Relaxed point defects in CaAu10Zn2 (Fmmm)

Each is one defect in a periodic cell, named by the atoms that it adds and removes. Nearby atoms may have rearranged, and its site needn't be the most stable one. Unless it was free, the lattice is the bulk crystal's, which may come from another functional.

One Zn vacancy (Au40Ca4Zn7), relaxed in r2SCAN:
51
Lattice="5.4815 6.6541 6.5414 0 13.3082 13.0829 -10.963 -13.3082 0" pbc="T T T"
Au -5.485 -5.262 1.457
Au -8.225 -8.796 2.286
Au 0.098 2.181 2.358
Zn -1.211 0 3.23
Zn -6.855 -6.654 3.276
Au -2.743 -2.152 4.249
Au -5.482 -4.524 4.261
Au -8.224 -8.04 5.1
Au -8.224 -5.269 5.1
Au 0.027 1.376 5.059
Au -6.852 -3.327 6.541
Au -4.113 -3.316 6.526
Ca -2.723 0 6.522
Au -1.37 3.327 6.541
Au 1.372 3.338 6.557
Au -5.48 -1.385 7.983
Au -5.48 1.385 7.983
Au 2.8 5.257 8.045
Au 2.8 8.051 8.045
Au -8.221 -2.13 8.822
Au -2.743 2.142 8.828
Au 0.002 4.503 8.834
Au 0.002 8.806 8.834
Zn -6.849 0 9.807
Zn -4.111 0 9.812
Zn 1.37 6.654 9.812
Zn -1.529 6.654 9.853
Au -2.839 4.473 10.724
Au -5.479 -2.142 10.796
Au -5.479 2.142 10.796
Au 2.738 8.806 10.79
Au -8.219 -1.392 11.626
Au -8.219 1.392 11.626
Au -0.059 5.257 11.58
Au -0.059 8.051 11.58
Ca -2.786 6.654 13.026
Au -6.852 3.327 13.083
Au -4.109 3.316 13.098
Au -1.37 9.981 13.083
Au 1.368 9.97 13.067
Ca 0.045 13.308 13.139
Ca 5.463 13.308 13.102
Au -5.485 5.262 14.54
Au 2.714 11.932 14.565
Au 2.714 14.685 14.565
Au -2.74 8.784 15.363
Au 0.098 11.127 15.441
Zn -4.111 6.654 16.354
Au -5.482 4.524 17.344
Au 2.643 15.489 17.266
Au 0.027 11.932 18.142
